Relaxed surfaces of MgCaY8Si6O26 (P3)

Miller indices refer to the conventional cell with roughly a = 9.3 Å, c = 6.7 Å. A slab's termination, or an adsorbate's site, needn't be the most stable one. Unless it was free, the lattice is the bulk crystal's, which may come from another functional.

A (10-10) slab (2 Ca, 2 Mg, 52 O, 12 Si and 16 Y atoms), relaxed in r2SCAN with the first 41 atoms held:
84
Lattice="6.7151 0 0 0 9.3097 0 0 0 31.4712" pbc="T T F"
O 5.113 3.111 12.104
Y 3.309 4.655 12.247
Mg 6.607 4.655 12.247
O 6.298 0.73 12.292
O 3.747 0.785 12.288
Si 1.645 7.282 12.553
Si 5.054 1.647 12.776
O 1.423 3.111 12.762
O 1.423 5.872 13.327
O 1.766 8.557 13.525
O 5.113 5.303 13.656
O 5.005 8.026 13.779
O 5.005 1.643 14.401
Si 1.645 3.076 14.369
O 2.999 3.957 14.646
Si 5.054 6.617 14.587
Ca 0.032 0 14.935
Y 3.371 0 14.935
O 1.766 1.597 14.988
O 0.486 3.877 15.179
O 3.747 6.626 15.578
O 6.298 6.657 15.624
Y 5.03 3.577 15.712
Y 1.639 5.788 15.759
O 1.766 8.465 16.291
O 5.005 8.95 16.624
O 3.747 1.899 16.937
O 6.298 1.923 16.888
Si 5.054 1.046 17.44
Y 1.639 2.475 17.573
O 1.932 4.655 17.622
O 5.079 4.655 17.622
Y 5.03 6.848 17.643
Si 1.645 8.261 17.881
O 0.486 7.159 18.17
O 2.999 7.581 18.505
O 1.423 0.326 18.715
O 5.113 0.896 19.044
O 0.486 2.928 19.517
Y 5.03 3.54 19.51
Y 1.639 5.702 19.535
O 4.975 4.362 8.332
O 1.465 4.652 8.412
Y 3.889 8.624 8.38
O 3.433 6.572 8.817
O 5.847 7.031 8.859
Si 4.832 5.746 9.124
O 2.111 8.947 9.44
Y 1.297 6.713 9.487
O 4.93 0.488 9.67
Si 1.559 3.771 9.715
Y 5.054 2.753 9.757
O 0.506 2.537 9.946
O 2.916 3.007 10.294
O 4.993 5.326 10.726
O 1.334 4.931 10.882
Y 1.655 1.064 11.252
O 0.444 7.539 11.47
Y 5.037 8.261 11.497
O 3.047 7.057 11.718
O 3.006 2.475 19.71
O 5.106 7.746 20.235
O 6.3 5.386 20.362
Y 3.367 9.257 20.407
Mg 6.576 9.254 20.397
O 3.735 5.436 20.474
Si 1.639 2.583 20.568
Si 5.087 6.309 20.945
O 1.324 7.642 20.957
O 1.405 1.163 21.307
O 1.742 3.785 21.64
O 5.152 0.82 21.692
O 5.126 3.427 21.807
O 5.064 6.126 22.559
Si 1.702 7.652 22.573
O 3.009 8.644 22.584
Si 5.125 2.041 22.729
Y 3.448 4.609 22.693
Ca 0.069 4.683 22.787
O 1.886 6.105 23.094
Y 1.67 1.039 23.476
O 3.671 2.312 23.524
O 0.675 8.483 23.508
O 6.487 2.273 23.633

A (2-1-11) slab (3 Ca, 3 Mg, 78 O, 18 Si and 24 Y atoms), relaxed in r2SCAN with the first 50 atoms held:
126
Lattice="11.4788 0 0 0.1531 11.4778 0 0 0 26.9244" pbc="T T F"
O 4.496 9.729 11.36
Mg 3.865 7.589 11.488
Y 11.55 8.714 11.476
Y 8.868 11.403 11.506
Y 2.727 0.073 11.553
O 6.994 1.502 11.63
Y 0.04 2.727 11.623
Ca 7.723 3.845 11.568
O 2.466 6.007 11.906
O 4.427 1.497 12.065
O 6.013 7.469 12.093
O 9.259 8.174 12.124
O 1.838 9.708 12.466
Y 3.817 3.796 12.613
O 1.13 1.115 12.651
Si 5.884 1.542 12.817
O 0.594 4.419 13.04
Si 1.365 5.866 13.075
O 0.193 6.992 13.051
O 9.732 0.938 13.246
O 9.422 3.541 13.174
O 7.441 5.473 13.25
Si 6.171 6.454 13.349
Y 5.864 9.562 13.435
O 5.9 3.014 13.493
Y 9.675 5.772 13.47
O 4.843 5.549 13.594
O 3.773 8.222 13.629
Si 9.324 8.945 13.57
O 10.796 9.621 13.557
O 8.172 10.061 13.727
Si 2.76 9.48 13.785
O 3.715 10.811 13.833
O 6.04 0.388 13.931
Si 9.516 2.269 14.154
Y 0.11 0.039 14.276
O 2.971 2.932 14.443
O 2.061 5.873 14.538
O 6.249 7.407 14.679
O 9.299 7.774 14.696
O 10.86 2.329 15.09
O 1.796 9.399 15.069
O 8.271 2.127 15.186
Y 3.846 1.113 15.301
Y 1.164 3.801 15.332
Mg 7.793 11.465 15.314
Y 6.655 3.95 15.379
Y 3.969 6.603 15.449
Ca 0.172 7.721 15.394
O 10.923 5.379 15.456
O 3.036 9.225 7.568
O 9.972 1.31 7.903
Y 7.653 4.822 7.991
Y 10.46 7.77 8.001
Ca 3.83 11.214 7.956
O 5.589 4.209 8.249
O 0.464 9.327 8.293
O 2.171 3.968 8.355
O 9.688 5.59 8.399
O 8.799 8.396 8.739
Si 2.057 9.181 8.813
O 3.668 1.802 8.987
O 8.032 3.061 9.027
Y 11.377 0.062 9.059
Si 8.948 1.683 9.071
O 7.821 0.568 9.345
Si 2.391 2.744 9.369
O 5.937 8.568 9.43
O 5.395 11.224 9.433
O 2.196 10.683 9.54
O 1.14 1.726 9.722
Y 5.855 1.829 9.681
Si 5.385 5.011 9.671
O 6.883 5.754 9.725
Y 1.99 5.605 9.759
Si 10.352 5.541 9.932
O 4.182 6.015 9.937
O 11.241 6.943 9.889
O 2.164 8.033 9.962
O 11.46 4.419 10.143
Si 5.722 9.885 10.285
O 9.813 1.75 10.484
Y 7.67 7.769 10.477
O 10.664 10.491 10.675
O 5.481 3.844 10.821
O 2.496 3.483 10.853
O 9.258 5.557 11.102
O 7.04 10.001 11.291
O 8.391 5.315 15.778
O 6.438 9.878 15.843
O 9.812 11.383 15.925
O 1.441 0.491 16.019
O 5.451 2.289 16.364
O 5.036 5.045 16.425
Y 7.866 7.574 16.486
Si 9.791 5.414 16.647
O 4.12 10.882 16.772
O 4.473 8.34 16.893
O 11.398 9.555 17.014
Si 5.276 9.796 16.955
Y 9.555 2.01 17.169
Y 2.102 9.763 17.235
Si 10.079 10.41 17.219
O 2.854 2.122 17.252
O 1.95 4.717 17.254
O 9.817 6.878 17.265
O 1.976 7.406 17.389
O 8.736 9.467 17.439
O 7.138 0.614 17.5
Si 1.553 1.184 17.537
O 7.614 3.126 17.509
O 10.115 4.16 17.61
Si 6.411 2.077 17.7
O 0.319 2.206 17.869
Y 4.089 3.774 17.887
Si 2.041 6.053 18.29
O 6.88 6.933 18.283
Mg 0.324 4.08 18.516
O 5.842 9.705 18.524
O 9.84 11.459 18.487
O 1.854 11.437 18.552
Y 5.111 7.476 18.833
O 3.602 5.869 18.864
Y 7.797 10.634 18.896
O 5.478 2.393 18.954
O 0.96 5.664 19.391

A (21-30) slab (4 Ca, 4 Mg, 104 O, 24 Si and 32 Y atoms), relaxed in r2SCAN with the first 66 atoms held:
168
Lattice="6.7151 0 0 0 24.6312 0 0 0 28.4619" pbc="T T F"
Y 5.03 2.065 11.924
Si 5.054 11.644 12.008
Y 5.03 8.403 12.076
O 1.423 17.726 12.182
Y 3.309 19.353 12.202
Mg 6.607 19.353 12.202
O 2.999 21.841 12.434
O 0.486 22.379 12.411
O 0.486 2.187 12.523
Si 1.645 3.323 12.611
O 6.298 6.456 12.645
Y 5.03 22.96 12.605
O 3.747 6.417 12.684
Y 1.639 10.477 12.843
Si 5.054 5.446 12.88
O 3.747 11.328 12.947
O 2.999 2.476 12.978
O 6.298 11.342 13
Ca 0.032 14.075 13.217
Y 3.371 14.075 13.217
Y 1.639 0.364 13.336
O 5.005 15.802 13.251
Si 1.645 21.735 13.351
Y 1.639 6.753 13.473
O 1.423 20.15 13.62
Si 1.645 17.167 13.69
O 5.113 19.504 13.745
O 1.423 4.349 13.849
O 1.766 15.567 13.79
O 6.298 24.426 14.007
O 3.747 24.48 14.021
O 1.932 8.797 14.233
O 5.079 8.797 14.233
O 1.766 12.833 14.223
O 2.999 17.908 14.24
O 5.113 4.78 14.346
O 5.113 2.107 14.608
O 5.005 13.183 14.696
O 0.486 17.659 14.717
O 1.766 22.622 14.686
Si 5.054 0.504 14.764
O 5.005 22.037 14.753
Y 5.03 10.862 14.971
Y 5.03 17.2 15.123
Si 5.054 20.441 15.055
O 1.423 1.892 15.23
Y 3.309 3.519 15.249
Mg 6.607 3.519 15.249
O 2.999 6.006 15.481
O 0.486 6.545 15.458
O 0.486 10.984 15.571
Y 5.03 7.125 15.652
Si 1.645 12.12 15.658
O 3.747 15.214 15.731
O 6.298 15.253 15.692
Si 5.054 14.243 15.928
Y 1.639 19.274 15.891
O 2.999 11.273 16.026
O 3.747 20.125 15.994
O 6.298 20.139 16.047
Ca 0.032 22.872 16.265
Y 3.371 22.872 16.265
O 5.005 24.598 16.298
Si 1.645 5.901 16.398
Y 1.639 9.16 16.383
Y 1.639 15.55 16.52
O 4.856 1.373 7.788
O 6.325 6.769 8.187
O 3.541 6.864 8.417
O 4.812 16.091 8.531
O 5.012 9.174 8.623
O 5.055 20.247 8.564
O 1.748 20.615 8.633
Si 5.005 7.5 8.661
O 4.639 4.129 8.78
Si 4.854 2.555 8.871
O 1.561 9.054 9.107
Y 5.038 18.145 9.059
Y 3.282 10.458 9.309
O 0.929 14.225 9.282
O 0.555 18.094 9.302
Y 4.87 24.343 9.274
O 3.34 12.824 9.362
Y 5.211 14.368 9.547
Si 1.627 19.329 9.529
O 6.239 22.567 9.495
Mg 6.605 10.073 9.563
O 3.751 22.483 9.605
Si 5.04 21.4 9.651
O 6.236 2.279 9.775
Ca 6.63 5.402 9.884
O 1.212 11.55 9.949
O 2.957 18.393 9.903
O 3.716 1.953 9.962
Si 1.827 13.078 10.029
Y 3.451 5.518 10.096
Y 1.563 1.773 10.22
O 5.059 7.068 10.338
Y 1.624 16.334 10.298
Y 1.606 22.203 10.303
Si 1.654 8.342 10.549
O 5.063 10.719 10.693
O 1.675 6.761 10.796
O 1.347 20.043 11.008
O 1.77 3.942 11.096
O 3.672 15.686 11.097
O 6.334 15.688 11.064
O 1.813 24.567 11.117
O 5.093 20.746 11.175
O 5.156 0.033 11.332
O 2.938 9.128 11.26
O 0.416 9.019 11.425
O 5.106 17.964 11.525
O 5.018 4.377 11.645
O 1.891 13.528 11.601
O 5.064 13.244 11.713
Si 5.019 16.359 11.738
O 1.425 4.313 16.641
Si 1.579 1.314 16.732
O 1.52 13.228 16.823
O 5.051 3.664 16.937
O 1.702 24.344 16.904
O 3.767 8.622 17.116
O 6.286 8.695 17.117
O 2.972 2.053 17.199
O 1.974 17.566 17.2
O 1.781 21.45 17.337
O 5.015 13.676 17.438
O 5.028 17.604 17.4
O 5.075 22.126 17.499
O 0.361 1.797 17.689
O 1.731 6.795 17.734
O 5.273 6.21 17.824
Si 5.026 9.352 17.945
O 5.092 10.961 17.916
Y 4.905 1.217 18.122
O 1.573 10.573 18.203
Y 4.967 19.977 18.167
Si 5.126 4.624 18.263
Y 3.122 12.304 18.299
Y 4.92 15.752 18.338
O 2.869 14.879 18.586
O 0.384 15.741 18.562
O 3.712 23.895 18.679
Y 1.7 3.316 18.889
O 0.381 19.744 18.907
Si 1.673 20.837 18.873
O 3.636 4.681 19.033
Y 3.483 7.074 19.012
Mg 6.693 11.755 19.045
O 2.872 19.678 19.048
Si 4.986 22.873 18.99
O 6.138 24.062 19.041
O 6.375 4.238 19.228
Ca 0.151 7.521 19.213
Y 1.532 17.868 19.231
O 4.976 8.59 19.375
Y 1.636 24.179 19.413
Si 1.49 14.912 19.541
O 1.016 13.39 19.666
Si 1.854 10.125 19.848
O 2.252 1.559 19.874
O 2.095 8.477 19.89
O 4.926 21.6 19.901
O 1.613 22.052 19.894
O 3.12 11.092 20.087
O 0.409 10.445 20.431
O 1.79 16.108 20.589

A (10-10) slab (3 Ca, 3 Mg, 78 O, 18 Si and 24 Y atoms), relaxed in r2SCAN with the first 52 atoms held:
126
Lattice="6.7151 0 0 0 9.3097 0 0 0 39.5336" pbc="T T F"
Ca 0.032 0 14.935
Y 3.371 0 14.935
O 1.766 1.597 14.988
O 0.486 3.877 15.179
O 3.747 6.626 15.578
O 6.298 6.657 15.624
Y 5.03 3.577 15.712
Y 1.639 5.788 15.759
O 1.766 8.465 16.291
O 5.005 8.95 16.624
O 3.747 1.899 16.937
O 6.298 1.923 16.888
Si 5.054 1.046 17.44
Y 1.639 2.475 17.573
O 1.932 4.655 17.622
O 5.079 4.655 17.622
Y 5.03 6.848 17.643
Si 1.645 8.261 17.881
O 0.486 7.159 18.17
O 2.999 7.581 18.505
O 1.423 0.326 18.715
O 5.113 0.896 19.044
O 0.486 2.928 19.517
Y 5.03 3.54 19.51
Y 1.639 5.702 19.535
O 2.999 2.427 19.715
O 5.113 7.766 20.166
Y 3.309 0 20.309
Mg 6.607 0 20.309
O 3.747 5.44 20.351
O 6.298 5.385 20.355
Si 1.645 2.627 20.616
Si 5.054 6.302 20.838
O 1.423 7.766 20.824
O 1.423 1.218 21.389
O 1.766 3.902 21.587
O 5.113 0.648 21.718
O 5.005 3.372 21.841
Si 1.645 7.731 22.432
O 5.005 6.297 22.463
Si 5.054 1.962 22.65
O 2.999 8.611 22.708
Ca 0.032 4.655 22.997
Y 3.371 4.655 22.997
O 1.766 6.252 23.05
O 0.486 8.532 23.241
O 3.747 1.971 23.64
O 6.298 2.002 23.686
Y 1.639 1.133 23.821
Y 5.03 8.232 23.775
O 1.766 3.81 24.353
O 5.005 4.296 24.686
O 4.881 4.478 8.221
Y 3.721 8.74 8.405
O 1.339 4.71 8.472
O 3.264 6.656 8.684
O 5.662 7.137 9.022
Si 4.636 5.818 9.065
Y 1.164 6.734 9.517
O 1.946 8.978 9.47
O 4.757 0.602 9.7
Y 4.96 2.921 9.744
Si 1.437 3.803 9.759
O 0.397 2.56 9.938
O 2.804 3.032 10.294
O 4.707 5.26 10.616
O 1.198 4.941 10.951
Y 1.626 1.117 11.231
O 0.388 7.504 11.54
Y 5.022 8.307 11.455
O 3.008 7.084 11.716
O 5.074 3.148 12.116
O 6.293 0.77 12.222
Y 3.229 4.716 12.242
O 3.684 0.824 12.33
Mg 6.657 4.597 12.494
Si 1.634 7.297 12.584
Si 5.032 1.657 12.754
O 1.416 3.072 12.779
O 1.444 5.9 13.411
O 1.738 8.57 13.545
O 5.111 5.366 13.593
O 5.005 8.058 13.773
O 5.037 1.655 14.381
Si 1.66 3.062 14.378
Si 5.053 6.643 14.581
O 3.005 3.954 14.659
O 6.301 6.57 24.944
O 3.765 6.574 25.005
Si 5.059 5.695 25.514
Y 1.646 7.14 25.59
O 1.905 0.032 25.678
O 5.049 0.014 25.691
Y 5.008 2.205 25.711
Si 1.648 3.645 25.952
O 0.433 2.601 26.269
O 2.954 2.872 26.586
O 1.517 5.035 26.757
O 5.114 5.534 27.113
O 0.47 7.654 27.496
Y 1.572 1.121 27.574
Y 5.012 8.168 27.555
O 2.979 7.132 27.791
O 5.031 3.11 28.32
O 6.232 0.758 28.404
O 3.66 0.792 28.535
Y 3.312 4.639 28.477
Mg 6.5 4.576 28.536
Si 1.578 7.268 28.591
Si 5.011 1.66 29.001
O 1.255 3.031 29.021
O 1.303 5.854 29.337
O 1.658 8.45 29.689
O 5.085 5.495 29.768
O 5.076 8.099 29.855
O 4.996 1.48 30.616
Si 1.637 3.031 30.637
O 2.937 4.032 30.646
Y 3.374 9.279 30.724
Ca 0.003 0.056 30.847
Si 5.058 6.726 30.792
O 1.822 1.481 31.146
Y 1.592 5.739 31.514
O 0.599 3.868 31.555
O 3.597 7.002 31.57
O 6.411 6.958 31.706
